Relaxed point defects in WCu2Te4 (I-42m)

Each is one defect in a periodic cell, named by the atoms that it adds and removes. Nearby atoms may have rearranged, and its site needn't be the most stable one. Unless it was free, the lattice is the bulk crystal's, which may come from another functional.

One Te vacancy (Cu16Te31W8, charge -2), loosely relaxed in r2SCAN+rVV10:
55
Lattice="-11.4568 0 0 0 -11.4568 0 -5.7284 -5.7284 11.8662" pbc="T T T"
W -5.794 -11.427 0.017
Cu -8.869 -11.241 0.039
Cu -5.733 -8.579 0.034
Cu -8.579 -5.741 0.019
Cu -2.812 -5.801 0.081
W -5.717 -5.708 0.057
Cu -5.809 -2.814 0.06
Te -1.273 -7.393 1.505
Te -7.391 -1.301 1.519
Te -1.224 -1.222 1.535
Te -4.304 -10.046 1.591
Te -7.155 -7.157 1.62
Te -10.029 -4.305 1.57
Te -4.255 -4.246 1.584
Te -10.009 -12.884 4.349
Te -4.308 -12.889 4.347
Te -12.872 -10.022 4.354
Te -7.165 -10.029 4.351
Te -10.009 -7.161 4.367
Te -4.279 -7.16 4.361
Te -12.893 -4.295 4.351
Te -7.159 -4.31 4.404
W -2.859 -14.31 5.922
Cu -8.585 -11.46 5.945
Cu -2.86 -11.459 5.915
W -14.307 -8.594 5.939
Cu -11.451 -8.592 5.938
Cu -5.731 -8.599 5.922
Cu -14.31 -5.728 5.948
Cu -11.455 -2.861 5.918
W -8.601 -14.322 5.954
Cu -5.723 -14.311 5.952
W -8.584 -8.597 5.953
Cu -8.58 -5.748 5.988
Te -12.876 -12.883 7.506
Te -7.166 -12.898 7.537
Te -10.024 -10.034 7.523
Te -4.291 -10.036 7.5
Te -12.878 -7.168 7.527
Te -10.044 -4.302 7.519
Te -4.269 -4.277 7.518
Te -7.142 -7.203 7.556
Te -7.287 -15.781 10.078
Te -15.762 -7.203 10.085
Te -15.715 -12.964 10.336
Te -10.023 -12.87 10.345
Te -7.159 -10.063 10.334
Te -12.873 -10.034 10.317
Te -10.089 -7.138 10.321
Te -12.982 -15.698 10.366
W -5.697 -5.665 11.573
Cu -8.605 -17.152 11.829
Cu -16.986 -14.575 11.844
Cu -17.122 -8.576 11.823
W -17.153 -11.502 11.863

One Te vacancy (Cu16Te31W8, charge -1, atomic moments summing to 0.7 μB), relaxed in r2SCAN+rVV10:
55
Lattice="-11.4568 0 0 0 -11.4568 0 -5.7284 -5.7284 11.8662" pbc="T T T"
W -5.81 -11.41 0.003
Cu -5.736 -8.571 0.034
Cu -8.573 -5.743 0.023
Cu -2.808 -5.795 0.084
W -5.717 -5.708 0.054
Cu -5.823 -2.812 0.068
Te -1.27 -7.404 1.493
Te -7.415 -1.285 1.492
Te -4.32 -10.046 1.589
Te -7.152 -7.153 1.625
Te -10.031 -4.326 1.584
Te -4.262 -4.246 1.582
Te -1.238 -1.248 1.563
Te -4.307 -12.892 4.349
Te -10.009 -12.887 4.359
Te -12.878 -10.02 4.361
Te -7.164 -10.03 4.366
Te -10.012 -7.172 4.354
Te -4.286 -7.16 4.363
Te -12.893 -4.294 4.351
Te -7.156 -4.303 4.392
W -14.315 -14.312 5.925
W -8.594 -14.323 5.95
Cu -5.723 -14.314 5.95
Cu -8.588 -11.461 5.95
Cu -2.862 -11.459 5.917
W -14.313 -8.594 5.941
Cu -11.451 -8.593 5.942
W -8.594 -8.602 5.944
Cu -5.729 -8.598 5.934
Cu -14.313 -5.728 5.943
Cu -11.455 -2.863 5.92
Cu -8.591 -5.743 5.954
Te -12.871 -12.876 7.496
Te -7.158 -12.894 7.53
Te -10.028 -10.037 7.523
Te -4.291 -10.04 7.505
Te -12.882 -7.165 7.521
Te -7.162 -7.189 7.531
Te -10.041 -4.306 7.509
Te -4.272 -4.282 7.514
Te -7.265 -15.752 10.136
Te -15.743 -7.205 10.139
Te -12.955 -15.674 10.32
Te -15.691 -12.953 10.312
Te -10.019 -12.87 10.35
Te -7.146 -10.073 10.331
Te -12.879 -10.031 10.319
Te -10.094 -7.139 10.338
W -5.727 -5.703 11.59
Cu -16.927 -14.582 11.836
Cu -17.128 -8.602 11.847
Cu -8.611 -17.158 11.853
Cu -14.593 -16.909 11.857
W -17.14 -11.523 11.86

One Cu vacancy (Cu15Te32W8, charge -1), loosely relaxed in r2SCAN+rVV10:
55
Lattice="-11.4568 0 0 0 -11.4568 0 -5.7284 -5.7284 11.8662" pbc="T T T"
Cu -8.6 -11.452 0.002
W -5.734 -11.452 0
Cu -5.73 -8.589 0.005
W -11.455 -5.706 0.001
W -5.73 -5.718 0.006
Cu -2.855 -5.718 0.015
Te -10.071 -9.99 1.496
Te -1.379 -7.188 1.502
Te -4.297 -10.029 1.576
Te -7.16 -7.155 1.574
Te -10.002 -4.268 1.584
Te -4.297 -4.29 1.582
Te -7.159 -1.429 1.575
Te -1.444 -1.443 1.579
Te -10.023 -7.153 4.348
Te -4.287 -7.169 4.339
Te -10.024 -12.885 4.352
Te -4.292 -12.89 4.355
Te -12.888 -10.031 4.356
Te -7.17 -10.013 4.351
Te -12.888 -4.292 4.361
Te -7.164 -4.288 4.369
Cu -11.455 -14.319 5.939
W -8.594 -14.31 5.94
Cu -5.726 -14.317 5.941
Cu -14.318 -11.458 5.938
Cu -8.59 -11.455 5.929
Cu -11.455 -8.593 5.923
W -8.594 -8.583 5.93
Cu -5.726 -8.591 5.93
W -2.865 -8.599 5.926
Cu -8.594 -5.726 5.939
Cu -2.867 -5.729 5.927
W -2.867 -2.868 5.937
Te -12.896 -12.9 7.521
Te -7.153 -12.881 7.515
Te -10.021 -10.026 7.503
Te -4.294 -10.03 7.51
Te -12.888 -7.167 7.501
Te -7.155 -7.161 7.511
Te -10.015 -4.293 7.521
Te -4.294 -4.305 7.513
Te -12.889 -15.745 10.288
Te -10.026 -12.88 10.307
Te -12.882 -10.023 10.282
Te -7.178 -10.007 10.28
Te -15.746 -7.164 10.286
Te -10.034 -7.149 10.292
Te -7.122 -15.714 10.36
Te -15.788 -12.915 10.377
Cu -14.324 -11.439 11.865
Cu -11.458 -8.589 11.865
Cu -5.73 -8.588 11.864
Cu -8.589 -5.725 11.858
W -5.734 -5.734 11.864

One W vacancy (Cu16Te32W7, charge -6), loosely relaxed in r2SCAN+rVV10:
55
Lattice="-11.4568 0 0 0 -11.4568 0 -5.7284 -5.7284 11.8662" pbc="T T T"
Cu -5.729 -8.6 0.006
Cu -8.601 -5.731 0.002
W -5.728 -5.733 0.032
Cu -2.857 -5.726 0.008
Cu -5.731 -2.857 0.002
Te -4.253 -10.058 1.545
Te -1.4 -7.205 1.545
Te -10.044 -4.241 1.532
Te -7.219 -1.413 1.53
Te -9.95 -9.97 1.618
Te -7.196 -7.196 1.569
Te -4.268 -4.265 1.57
Te -1.485 -1.502 1.627
Te -4.219 -12.918 4.324
Te -10.104 -12.804 4.344
Te -12.827 -10.083 4.329
Te -7.213 -10.009 4.35
Te -10.005 -7.237 4.323
Te -4.273 -7.186 4.31
Te -7.205 -4.259 4.3
Te -12.907 -4.242 4.347
Cu -11.457 -14.314 5.95
W -8.641 -14.274 5.876
Cu -14.321 -11.452 5.949
W -14.284 -8.629 5.871
Cu -5.723 -8.592 5.931
Cu -8.601 -5.728 5.91
Cu -2.869 -5.731 5.928
Cu -5.73 -2.869 5.909
Cu -8.594 -11.456 5.956
Cu -11.462 -8.587 5.955
W -8.559 -8.558 5.993
W -2.899 -2.899 5.995
Te -7.18 -12.958 7.536
Te -7.097 -7.086 7.523
Te -4.367 -4.359 7.53
Te -9.966 -4.274 7.535
Te -12.904 -12.912 7.56
Te -10.001 -10.008 7.56
Te -4.26 -9.956 7.552
Te -12.964 -7.191 7.552
Te -7.2 -15.72 10.208
Te -15.74 -7.182 10.209
Te -12.924 -15.767 10.317
Te -15.783 -12.914 10.316
Te -10.014 -12.9 10.32
Te -12.892 -10.026 10.309
Te -7.151 -9.987 10.319
Te -10.004 -7.133 10.315
Cu -14.427 -5.731 11.844
Cu -5.733 -14.42 11.856
W -5.732 -11.45 11.862
Cu -5.732 -8.49 11.853
W -11.465 -5.728 11.863
Cu -8.497 -5.731 11.859

One W vacancy (Cu16Te32W7, charge -4), loosely relaxed in r2SCAN+rVV10:
55
Lattice="-11.4568 0 0 0 -11.4568 0 -5.7284 -5.7284 11.8662" pbc="T T T"
Cu -8.601 -5.774 0.043
W -11.455 -5.745 0.014
Cu -5.701 -2.875 0.044
W -5.725 -0.017 0.015
Cu -5.76 -8.625 0.069
W -5.729 -5.747 0.088
Cu -2.847 -5.726 0.071
Te -10.425 -10.488 1.317
Te -0.986 -1.037 1.325
Te -4.245 -10.074 1.568
Te -7.199 -7.206 1.637
Te -1.387 -7.231 1.569
Te -10.037 -4.276 1.563
Te -4.263 -4.277 1.635
Te -7.188 -1.433 1.568
Te -12.85 -10.055 4.32
Te -4.301 -7.151 4.337
Te -4.307 -12.879 4.388
Te -10.131 -12.773 4.372
Te -7.177 -10.006 4.394
Te -10.02 -7.141 4.39
Te -12.898 -4.26 4.385
Te -7.211 -4.232 4.356
W -8.662 -14.243 5.905
Cu -14.327 -11.438 5.949
Cu -11.465 -8.58 5.946
W -2.838 -8.609 5.861
Cu -14.325 -5.723 5.945
Cu -11.467 -14.306 5.963
Cu -5.758 -14.298 5.974
W -2.897 -14.323 5.972
Cu -8.593 -11.438 5.963
W -8.578 -8.551 5.978
Cu -5.719 -8.575 5.961
Cu -8.596 -5.689 5.973
Te -12.913 -12.891 7.549
Te -10.014 -9.993 7.547
Te -7.125 -7.111 7.543
Te -4.332 -4.319 7.534
Te -7.225 -12.939 7.59
Te -4.233 -9.923 7.571
Te -12.97 -7.203 7.555
Te -9.967 -4.227 7.585
Te -7.348 -15.577 10.018
Te -15.533 -7.403 10.048
Te -12.928 -15.777 10.341
Te -15.768 -12.945 10.335
Te -9.98 -7.161 10.344
Te -10.029 -12.906 10.391
Te -12.875 -10.057 10.357
Te -7.161 -9.997 10.351
Cu -8.52 -17.07 11.748
Cu -5.849 -14.408 11.746
Cu -17.046 -8.563 11.749
Cu -14.358 -5.893 11.743

One W vacancy (Cu16Te32W7, charge -3, atomic moments summing to 0.7 μB), loosely relaxed in r2SCAN+rVV10:
55
Lattice="-11.4568 0 0 0 -11.4568 0 -5.7284 -5.7284 11.8662" pbc="T T T"
W -11.439 -5.759 0.017
Cu -8.586 -5.784 0.038
Cu -5.689 -2.886 0.049
W -5.71 -0.031 0.018
Cu -5.753 -8.628 0.067
W -5.718 -5.753 0.093
Cu -2.842 -5.732 0.064
Te -10.445 -10.506 1.245
Te -0.961 -1.023 1.259
Te -4.242 -10.073 1.567
Te -7.188 -7.215 1.64
Te -1.388 -7.227 1.572
Te -10.018 -4.301 1.579
Te -4.249 -4.289 1.641
Te -7.17 -1.445 1.582
Te -12.861 -10.045 4.333
Te -4.311 -7.144 4.336
Te -4.319 -12.861 4.406
Te -10.128 -12.774 4.372
Te -7.179 -9.998 4.396
Te -10.039 -7.136 4.403
Te -12.905 -4.26 4.39
Te -7.209 -4.237 4.363
W -8.663 -14.244 5.907
W -2.85 -8.596 5.872
Cu -2.883 -5.716 5.947
Cu -11.471 -14.301 5.96
Cu -5.765 -14.291 5.976
W -2.899 -14.312 5.975
Cu -14.338 -11.425 5.972
Cu -8.596 -11.434 5.96
Cu -11.476 -8.57 5.971
W -8.59 -8.55 5.979
Cu -5.729 -8.563 5.962
Cu -8.608 -5.686 5.972
Te -10.021 -9.997 7.549
Te -7.142 -7.103 7.537
Te -4.341 -4.306 7.529
Te -12.91 -12.883 7.55
Te -7.227 -12.93 7.588
Te -4.256 -9.896 7.592
Te -13.004 -7.184 7.58
Te -9.978 -4.227 7.582
Te -7.364 -15.565 10.012
Te -15.548 -7.381 10.024
Te -12.91 -15.786 10.331
Te -15.757 -12.958 10.338
Te -7.144 -10.015 10.338
Te -9.967 -7.175 10.348
Te -10.024 -12.912 10.383
Te -12.851 -10.072 10.353
Cu -8.526 -17.06 11.743
Cu -5.872 -14.396 11.739
Cu -17.016 -8.609 11.754
Cu -14.315 -5.911 11.751

One interstitial Te atom (Cu16Te33W8, charge -2), loosely relaxed in r2SCAN+rVV10:
57
Lattice="-11.4568 0 0 0 -11.4568 0 -5.7284 -5.7284 11.8662" pbc="T T T"
W -5.78 -11.389 0
W -0.007 -11.307 0.011
Cu -0.029 -8.476 0.03
Cu -8.694 -5.682 0.039
W -5.861 -5.705 0.018
W -0.168 -5.55 0.042
Cu -2.891 -11.371 0.064
Cu -5.792 -2.822 0.065
Cu -3.118 -5.873 0.36
Cu -11.265 -2.585 0.373
Te -9.937 -9.877 1.514
Te -7.291 -7.228 1.525
Te -4.367 -9.935 1.586
Te -7.228 -1.347 1.588
Te -1.415 -7.161 1.691
Te -10.01 -4.305 1.705
Te -4.672 -4.35 1.845
Te -1.367 -1.041 1.841
Te -10.021 -12.903 4.345
Te -4.335 -12.849 4.345
Te -12.815 -9.991 4.311
Te -9.961 -7.24 4.318
Te -7.215 -4.414 4.289
Te -12.94 -4.242 4.272
Te -7.128 -10.078 4.421
Te -4.304 -7.166 4.36
Cu -5.746 -2.96 5.818
W -2.889 -14.299 5.891
Cu -14.264 -11.438 5.867
W -14.238 -8.56 5.894
Cu -11.399 -8.598 5.93
Cu -8.599 -5.812 5.935
Cu -14.292 -5.707 5.889
W -8.63 -2.978 5.874
Cu -11.482 -2.891 5.899
Cu -8.591 -11.536 5.961
W -8.571 -8.641 5.963
Cu -5.676 -8.608 5.964
Te -7.167 -13.064 7.456
Te -12.886 -12.903 7.473
Te -10.013 -10.066 7.528
Te -4.158 -10.001 7.493
Te -7.144 -7.201 7.538
Te -12.814 -7.116 7.465
Te -10.074 -4.381 7.464
Te -4.291 -4.311 7.459
Te -6.793 -10.532 9.412
Te -12.907 -15.721 10.22
Te -7.221 -15.638 10.329
Te -15.822 -12.798 10.339
Te -10.042 -12.795 10.324
Te -12.983 -9.953 10.335
Te -15.826 -7.132 10.321
Te -10.065 -7.102 10.34
Te -7.8 -9.335 11.729
Cu -14.342 -17.127 11.807
Cu -11.508 -14.281 11.805

One interstitial Te atom (Cu16Te33W8, charge -1, atomic moments summing to 0.8 μB), loosely relaxed in r2SCAN+rVV10:
57
Lattice="-11.4568 0 0 0 -11.4568 0 -5.7284 -5.7284 11.8662" pbc="T T T"
W -5.784 -11.388 0.02
W -0.013 -11.294 0.016
Cu -0.03 -8.469 0.007
Cu -8.699 -5.677 0.018
W -5.872 -5.698 0.028
W -0.159 -5.56 0.038
Cu -2.895 -11.361 0.067
Cu -5.804 -2.819 0.07
Cu -3.119 -5.85 0.386
Cu -11.277 -2.586 0.381
Te -9.951 -9.861 1.514
Te -7.308 -7.221 1.518
Te -4.369 -9.926 1.592
Te -7.242 -1.349 1.593
Te -1.408 -7.158 1.688
Te -10.015 -4.31 1.7
Te -1.366 -1.041 1.838
Te -4.676 -4.344 1.851
Te -10.022 -12.906 4.34
Te -4.323 -12.853 4.347
Te -12.809 -9.997 4.317
Te -9.96 -7.245 4.324
Te -7.214 -4.419 4.288
Te -12.934 -4.252 4.278
Te -7.118 -10.085 4.423
Te -4.297 -7.171 4.35
Cu -5.739 -2.968 5.81
Cu -14.257 -11.443 5.872
W -14.237 -8.563 5.888
Cu -11.397 -8.602 5.936
Cu -8.599 -5.813 5.936
Cu -14.296 -5.712 5.887
W -8.629 -2.978 5.865
Cu -11.479 -2.891 5.899
W -2.882 -2.849 5.896
Cu -8.587 -11.539 5.959
W -8.563 -8.647 5.963
Cu -5.67 -8.612 5.964
Te -7.16 -13.085 7.447
Te -12.88 -12.906 7.476
Te -10.015 -10.077 7.525
Te -4.139 -10.002 7.495
Te -7.135 -7.195 7.532
Te -12.816 -7.119 7.465
Te -10.069 -4.381 7.462
Te -4.293 -4.317 7.457
Te -6.812 -10.542 9.43
Te -12.901 -15.726 10.222
Te -7.231 -15.641 10.321
Te -15.819 -12.797 10.311
Te -12.981 -9.943 10.325
Te -15.83 -7.128 10.341
Te -10.075 -7.095 10.344
Te -10.037 -12.782 10.354
Te -7.796 -9.333 11.674
Cu -14.345 -17.112 11.821
Cu -11.514 -14.279 11.812

One interstitial W atom (Cu16Te32W9, charge +4), loosely relaxed in r2SCAN+rVV10:
57
Lattice="-11.4568 0 0 0 -11.4568 0 -5.7284 -5.7284 11.8662" pbc="T T T"
Cu -2.861 -11.459 0.007
Cu -5.72 -2.868 0.011
W -5.712 -0.019 0.014
Te -10.031 -10.048 1.548
W -1.441 -4.291 1.491
Te -4.291 -10.022 1.583
Te -7.147 -7.161 1.55
Te -1.435 -1.454 1.648
Te -7.165 -1.439 1.581
Te -1.438 -7.155 1.669
Te -10.037 -4.288 1.666
Te -4.276 -4.299 1.652
Te -10.003 -12.865 4.292
Te -4.292 -12.9 4.288
Te -12.882 -10.009 4.335
Te -7.146 -10.041 4.346
Te -9.991 -7.192 4.26
Te -4.325 -7.183 4.297
Te -12.851 -4.338 4.265
Te -7.178 -4.305 4.332
Cu -2.901 -5.734 5.847
Cu -11.45 -2.83 5.844
Cu -8.599 -11.454 5.923
Cu -2.873 -11.436 5.884
Cu -11.443 -8.55 5.89
W -8.588 -8.6 5.897
Cu -5.734 -8.588 5.928
W -2.864 -8.583 5.892
Cu -8.628 -5.744 5.892
W -8.605 -2.868 5.891
Cu -5.752 -2.862 5.886
W -2.88 -2.852 5.86
Te -12.903 -12.909 7.436
Te -10.063 -4.289 7.449
Te -4.279 -4.285 7.439
Te -7.182 -12.911 7.493
Te -10.03 -9.995 7.487
Te -4.278 -10.008 7.494
Te -7.194 -7.161 7.492
Te -12.902 -7.124 7.452
Te -15.731 -12.909 10.176
Te -10.065 -12.892 10.235
Te -15.757 -7.122 10.231
Te -12.848 -15.797 10.255
Te -7.148 -15.747 10.272
Te -12.889 -10.036 10.274
Te -10.001 -7.185 10.311
Te -7.214 -9.981 10.423
Cu -17.141 -14.322 11.812
Cu -11.448 -14.341 11.84
W -17.112 -11.533 11.844
Cu -14.32 -11.495 11.815
W -11.462 -11.46 11.837
Cu -14.305 -5.744 11.836
W -5.731 -5.726 11.832
Cu -8.641 -11.618 11.863
Cu -17.032 -8.548 11.857

One interstitial W atom (Cu16Te32W9, charge +2, atomic moments summing to 1.7 μB), loosely relaxed in r2SCAN+rVV10:
57
Lattice="-11.4568 0 0 0 -11.4568 0 -5.7284 -5.7284 11.8662" pbc="T T T"
Cu -5.71 -2.882 0.016
W -5.717 -0.015 0.004
Cu -2.848 -0.018 0.009
W -1.441 -4.289 1.489
Te -10.034 -10.036 1.554
Te -4.283 -10.036 1.582
Te -7.153 -7.16 1.558
Te -1.45 -7.172 1.622
Te -10.014 -4.281 1.631
Te -4.288 -4.317 1.632
Te -7.157 -1.444 1.582
Te -1.416 -1.439 1.63
Te -10.008 -12.854 4.306
Te -4.3 -12.894 4.31
Te -12.889 -10.025 4.336
Te -10.017 -7.176 4.323
Te -4.339 -7.18 4.307
Te -12.831 -4.358 4.303
Te -7.166 -4.299 4.333
Te -7.158 -10.027 4.351
Cu -11.462 -14.278 5.847
Cu -2.914 -5.725 5.845
Cu -8.591 -11.454 5.925
Cu -2.879 -11.447 5.9
Cu -11.46 -8.59 5.907
W -8.594 -8.596 5.919
Cu -5.735 -8.594 5.93
W -2.874 -8.585 5.891
Cu -8.603 -5.729 5.903
W -8.604 -2.86 5.89
Cu -5.743 -2.861 5.901
W -2.869 -2.863 5.861
Te -12.897 -7.119 7.433
Te -10.066 -4.291 7.437
Te -12.907 -12.903 7.45
Te -7.172 -12.907 7.491
Te -10.036 -10.028 7.491
Te -4.285 -10.017 7.494
Te -7.168 -7.149 7.49
Te -4.284 -4.281 7.452
Te -15.711 -12.923 10.174
Te -10.093 -12.905 10.226
Te -15.74 -7.095 10.228
Te -12.865 -15.78 10.266
Te -7.166 -15.751 10.274
Te -12.887 -10.018 10.276
Te -10.013 -7.177 10.3
Te -7.189 -9.993 10.388
Cu -17.138 -14.319 11.798
Cu -8.643 -11.603 11.809
W -17.111 -11.53 11.837
Cu -14.318 -11.498 11.807
W -11.462 -11.465 11.837
Cu -17.036 -8.542 11.816
W -5.725 -5.724 11.834
Cu -11.451 -14.344 11.861
Cu -14.303 -5.734 11.86

One interstitial W atom (Cu16Te32W9, charge +3, atomic moments summing to 0.9 μB), loosely relaxed in r2SCAN+rVV10:
57
Lattice="-11.4568 0 0 0 -11.4568 0 -5.7284 -5.7284 11.8662" pbc="T T T"
Cu -5.719 -2.874 0.006
W -1.437 -4.293 1.507
Te -10.021 -10.045 1.563
Te -4.294 -10.035 1.576
Te -7.153 -7.17 1.561
Te -1.452 -7.172 1.637
Te -10.017 -4.282 1.642
Te -4.292 -4.302 1.624
Te -7.158 -1.439 1.575
Te -1.435 -1.436 1.62
Te -10.005 -12.86 4.295
Te -4.289 -12.902 4.291
Te -12.888 -10.009 4.33
Te -7.152 -10.033 4.347
Te -9.996 -7.189 4.289
Te -4.327 -7.184 4.298
Te -12.836 -4.352 4.292
Te -7.178 -4.299 4.326
Cu -8.596 -11.455 5.924
Cu -2.874 -11.439 5.886
Cu -11.452 -8.566 5.899
W -8.591 -8.599 5.908
Cu -5.733 -8.59 5.93
W -2.869 -8.584 5.892
Cu -8.615 -5.736 5.9
Cu -2.908 -5.734 5.853
W -8.604 -2.863 5.889
Cu -5.75 -2.861 5.888
W -2.876 -2.856 5.861
Cu -11.451 -2.824 5.852
Te -12.909 -12.91 7.443
Te -4.28 -4.279 7.445
Te -7.179 -12.912 7.493
Te -10.031 -10.006 7.492
Te -4.277 -10.01 7.496
Te -7.187 -7.162 7.497
Te -12.907 -7.129 7.453
Te -10.057 -4.283 7.45
Te -15.713 -12.927 10.192
Te -10.078 -12.902 10.235
Te -15.745 -7.11 10.233
Te -12.864 -15.782 10.253
Te -7.154 -15.745 10.276
Te -12.892 -10.028 10.278
Te -10.016 -7.172 10.294
Te -7.2 -9.985 10.411
Cu -17.134 -14.329 11.817
Cu -11.455 -14.341 11.849
Cu -8.639 -11.596 11.833
W -17.109 -11.534 11.845
Cu -14.314 -11.5 11.817
W -11.461 -11.47 11.846
Cu -17.044 -8.547 11.837
Cu -14.305 -5.735 11.846
W -5.719 -5.727 11.842
W -11.449 -5.742 11.858
Cu -8.585 -5.734 11.865

One interstitial W atom (Cu16Te32W9, charge +1, atomic moments summing to 0.8 μB), loosely relaxed in r2SCAN+rVV10:
57
Lattice="-11.4568 0 0 0 -11.4568 0 -5.7284 -5.7284 11.8662" pbc="T T T"
Cu -8.574 -11.459 0.007
Cu -5.724 -8.614 0.005
Cu -5.694 -2.895 0.038
W -5.713 -0.018 0.014
Cu -2.832 -0.042 0.037
Te -10.049 -10.007 1.535
Te -7.178 -7.141 1.534
W -1.426 -4.304 1.462
Te -4.276 -10.036 1.582
Te -1.443 -7.193 1.638
Te -9.992 -4.29 1.641
Te -7.155 -1.451 1.584
Te -4.264 -4.347 1.651
Te -1.377 -1.466 1.655
Te -10.012 -12.856 4.307
Te -4.297 -12.893 4.323
Te -12.894 -10.029 4.342
Te -10.019 -7.174 4.327
Te -4.335 -7.178 4.307
Te -12.861 -4.334 4.254
Te -7.157 -4.296 4.343
Te -7.163 -10.021 4.354
Cu -2.916 -5.708 5.835
Cu -11.481 -2.826 5.832
Cu -8.592 -11.453 5.928
Cu -2.872 -11.451 5.916
Cu -11.462 -8.592 5.908
W -8.597 -8.591 5.922
Cu -5.735 -8.592 5.933
W -2.876 -8.583 5.892
Cu -8.603 -5.725 5.904
W -8.606 -2.858 5.891
Cu -5.736 -2.864 5.917
W -2.861 -2.871 5.861
Te -12.899 -7.109 7.424
Te -10.078 -4.289 7.427
Te -12.91 -12.91 7.47
Te -7.175 -12.911 7.497
Te -10.034 -10.022 7.493
Te -4.28 -10.013 7.5
Te -7.169 -7.147 7.491
Te -4.277 -4.274 7.477
Te -15.723 -12.921 10.118
Te -10.103 -12.9 10.226
Te -15.742 -7.082 10.229
Te -12.863 -15.782 10.281
Te -7.193 -15.757 10.275
Te -12.886 -9.997 10.273
Te -10.007 -7.183 10.322
Te -7.182 -10.005 10.371
Cu -5.693 -14.296 11.759
Cu -8.639 -11.636 11.806
W -17.126 -11.518 11.848
Cu -14.345 -11.495 11.76
W -11.467 -11.45 11.831
Cu -17.003 -8.549 11.807
W -5.737 -5.72 11.831

Te in place of one Cu atom (Cu15Te33W8, charge +1), loosely relaxed in r2SCAN+rVV10:
56
Lattice="-11.4568 0 0 0 -11.4568 0 -5.7284 -5.7284 11.8662" pbc="T T T"
Cu -2.841 -5.745 0.006
Cu -11.382 -3.011 0.013
Te -1.377 -8.124 0.191
Te -10.188 -10.031 1.328
Te -4.217 -10.113 1.503
Te -7.154 -7.225 1.513
Te -1.424 -1.571 1.533
Te -9.912 -4.376 1.571
Te -4.351 -4.294 1.568
Te -7.142 -1.43 1.576
Te -1.518 -6.263 2.169
Te -12.893 -9.99 4.347
Te -7.159 -10.025 4.317
Te -10.026 -7.152 4.349
Te -10.002 -12.875 4.386
Te -4.257 -12.87 4.397
Te -4.306 -7.092 4.396
Te -7.141 -4.281 4.383
Te -12.745 -4.157 4.554
Cu -8.545 -11.454 5.936
Cu -11.451 -8.592 5.938
W -8.593 -8.608 5.898
Cu -5.723 -8.608 5.892
W -2.864 -8.559 5.929
Cu -8.592 -5.726 5.929
W -14.303 -14.255 6.031
W -8.558 -14.303 5.96
Cu -5.701 -14.318 5.957
Cu -14.289 -11.414 5.959
Cu -14.276 -5.685 5.965
Cu -11.384 -14.163 6.125
Te -7.116 -12.871 7.528
Te -10.002 -10.04 7.497
Te -4.295 -9.996 7.5
Te -12.871 -7.161 7.521
Te -7.148 -7.192 7.462
Te -4.265 -4.284 7.546
Te -12.911 -12.803 7.632
Te -9.967 -4.286 7.554
Te -7.08 -16.168 9.995
Te -12.858 -15.797 10.245
Te -15.675 -12.895 10.2
Te -12.847 -10.08 10.235
Te -7.089 -10.077 10.229
Te -10.076 -7.238 10.212
Te -10.003 -12.923 10.272
Te -15.634 -7.365 10.282
Cu -11.417 -14.378 11.84
W -17.148 -11.536 11.807
Cu -14.307 -11.478 11.789
W -11.459 -11.492 11.844
Cu -11.484 -8.609 11.834
W -5.707 -5.969 11.751
Cu -8.55 -5.885 11.765
Cu -14.303 -5.766 11.809
W -11.433 -5.775 11.816

Te in place of one W atom (Cu16Te33W7, charge -2), loosely relaxed in r2SCAN+rVV10:
56
Lattice="-11.4568 0 0 0 -11.4568 0 -5.7284 -5.7284 11.8662" pbc="T T T"
Cu -8.615 -11.457 0.007
W -5.736 -11.454 -0.001
Cu -5.731 -8.593 0
Cu -8.592 -5.727 0.006
W -5.727 -5.728 0.021
Cu -2.863 -5.727 0.001
W -0.005 -5.727 0
Cu -5.726 -2.863 0.008
Cu -11.46 -2.845 0.012
Te -4.293 -10.038 1.568
Te -7.155 -7.163 1.587
Te -1.423 -7.17 1.568
Te -10.035 -4.307 1.585
Te -4.29 -4.3 1.588
Te -7.157 -1.427 1.582
Te -9.771 -9.77 1.652
Te -1.685 -1.684 1.657
Te -10.058 -12.857 4.343
Te -4.284 -12.911 4.349
Te -12.896 -10.025 4.31
Te -7.177 -4.278 4.341
Te -7.161 -10.012 4.387
Te -10.005 -7.177 4.351
Te -4.307 -7.152 4.356
Te -12.899 -4.292 4.385
Cu -11.46 -14.311 5.936
W -8.613 -14.302 5.907
Cu -8.602 -11.453 5.933
Cu -2.859 -11.459 5.913
Cu -11.456 -8.608 5.91
W -2.861 -8.599 5.904
Cu -8.586 -5.725 5.933
Cu -5.731 -2.873 5.936
W -2.881 -14.333 5.964
W -8.581 -8.575 5.966
Cu -5.727 -8.578 5.959
Cu -2.875 -5.73 5.952
Te -12.893 -12.885 7.518
Te -7.168 -12.895 7.499
Te -10.027 -10.023 7.518
Te -4.278 -10.019 7.506
Te -12.894 -7.183 7.5
Te -7.143 -7.133 7.54
Te -10.019 -4.292 7.5
Te -4.317 -4.314 7.537
Te -7.411 -15.509 10.189
Te -15.483 -7.438 10.226
Te -12.896 -15.755 10.29
Te -15.762 -12.874 10.292
Te -10.037 -12.876 10.295
Te -12.871 -10.039 10.29
Te -7.158 -10.02 10.29
Te -10.04 -7.15 10.291
Cu -5.729 -14.345 11.854
Te -17.177 -5.737 11.858
Cu -8.574 -5.731 11.859
